Relaxed structures from a DFT study of the reaction Cu(acac)2* → Cu(acac)* + acac* on Al-terminated θ-CuAl2(001) precovered with 3.8 CH3 per nm²

They can include metastable forms and reference structures, such as a clean host or a free molecule. Learned potentials proposed many of the starting structures, and made any amorphous part.

A slab (Al80C7Cu30H21), relaxed in rev-vdW-DF2 with the first 60 atoms held:
138
Lattice="13.5152 0 0 0 13.5152 0 0 0 25" pbc="T T F"
Al 2.275 0.068 6
Al 5.474 0.428 6
Al 13.447 2.275 6
Al 3.131 2.635 6
Al 7.681 2.771 6
Al 10.88 3.131 6
Al 5.338 4.978 6
Al 8.537 5.338 6
Al 13.087 5.474 6
Al 2.771 5.834 6
Al 10.744 7.681 6
Al 0.428 8.041 6
Al 4.978 8.177 6
Al 8.177 8.537 6
Al 2.635 10.384 6
Al 5.834 10.744 6
Al 10.384 10.88 6
Al 0.068 11.24 6
Al 8.041 13.087 6
Al 11.24 13.447 6
Cu 0 0 7.218
Cu 9.461 1.352 7.218
Cu 5.406 2.703 7.218
Cu 1.352 4.055 7.218
Cu 10.812 5.406 7.218
Cu 6.758 6.758 7.218
Cu 2.703 8.109 7.218
Cu 12.164 9.461 7.218
Cu 8.109 10.812 7.218
Cu 4.055 12.164 7.218
Al 3.987 0.924 8.435
Al 7.186 1.284 8.435
Al 11.736 1.419 8.435
Al 1.419 1.779 8.435
Al 9.393 3.627 8.435
Al 12.591 3.987 8.435
Al 3.627 4.122 8.435
Al 6.826 4.482 8.435
Al 1.284 6.33 8.435
Al 4.482 6.69 8.435
Al 9.033 6.826 8.435
Al 12.232 7.186 8.435
Al 6.69 9.033 8.435
Al 9.889 9.393 8.435
Al 0.924 9.529 8.435
Al 4.122 9.889 8.435
Al 12.096 11.736 8.435
Al 1.779 12.096 8.435
Al 6.33 12.232 8.435
Al 9.529 12.591 8.435
Cu 0 0 9.653
Cu 9.461 1.352 9.653
Cu 5.406 2.703 9.653
Cu 1.352 4.055 9.653
Cu 10.812 5.406 9.653
Cu 6.758 6.758 9.653
Cu 2.703 8.109 9.653
Cu 12.164 9.461 9.653
Cu 8.109 10.812 9.653
Cu 4.055 12.164 9.653
Al 10.679 7.712 10.745
Al 2.242 0.029 10.83
Al 5.517 0.386 10.762
Al 3.077 2.572 10.805
Al 5.329 4.98 10.808
Al 8.526 5.303 10.811
Al 13.077 5.451 10.811
Al 2.797 5.819 10.781
Al 0.421 8.047 10.797
Al 4.988 8.236 10.787
Al 8.165 8.563 10.819
Al 2.57 10.406 10.846
Al 10.381 10.955 10.762
Al 11.26 13.5 10.835
Al 7.683 2.732 10.851
Al 10.941 3.093 10.88
Al 5.85 10.816 10.905
Al 0.088 11.259 10.906
Al 8.08 13.066 10.872
Al 13.447 2.259 10.972
Cu 5.404 2.705 12.108
Cu 10.796 5.377 12.102
Cu 6.765 6.755 12.112
Cu 2.662 8.138 12.127
Cu 12.184 9.491 12.109
Cu 4.038 12.15 12.106
Cu 0.008 0.022 12.188
Cu 9.451 1.312 12.17
Cu 1.31 4.018 12.155
Cu 8.079 10.862 12.169
Al 3.914 0.977 12.973
Al 7.041 1.038 13.001
Al 1.257 6.323 13.002
Al 9.069 6.921 13.049
Al 12.198 7.2 12.952
Al 4.17 9.844 13.025
Al 11.818 11.75 12.985
Al 9.303 3.632 13.068
Al 3.639 4.18 13.059
Al 6.835 4.479 13.101
Al 4.475 6.674 13.065
Al 6.654 9.016 13.079
Al 9.883 9.431 13.093
Al 1.972 12.616 13.439
Al 11.539 0.913 13.468
Al 1.332 1.894 13.502
Al 12.695 4.487 13.473
Al 0.736 9.044 13.46
Al 6.152 12.015 13.562
Al 9.207 12.634 13.574
C 11.634 1.204 15.433
C 12.349 4.686 15.435
C 0.655 9.146 15.448
C 1.924 12.198 15.381
C 1.409 2.192 15.482
H 11.685 5.559 15.546
C 5.779 11.725 15.511
H 2.322 11.205 15.626
C 9.032 12.533 15.567
H 12.411 1.911 15.736
H 2.468 2.388 15.723
H 4.704 11.558 15.676
H 10.664 1.544 15.826
H 0.825 3.05 15.838
H 0.074 8.276 15.794
H 0.148 10.053 15.806
H 0.905 12.275 15.791
H 11.873 0.235 15.899
H 11.843 3.828 15.895
H 1.65 9.093 15.914
H 6.321 10.865 15.93
H 8.476 11.63 15.854
H 2.554 12.947 15.885
H 13.272 4.891 15.998
H 10.037 12.465 16.009
H 8.524 13.402 16.012
H 1.101 1.303 16.051
H 6.073 12.621 16.079
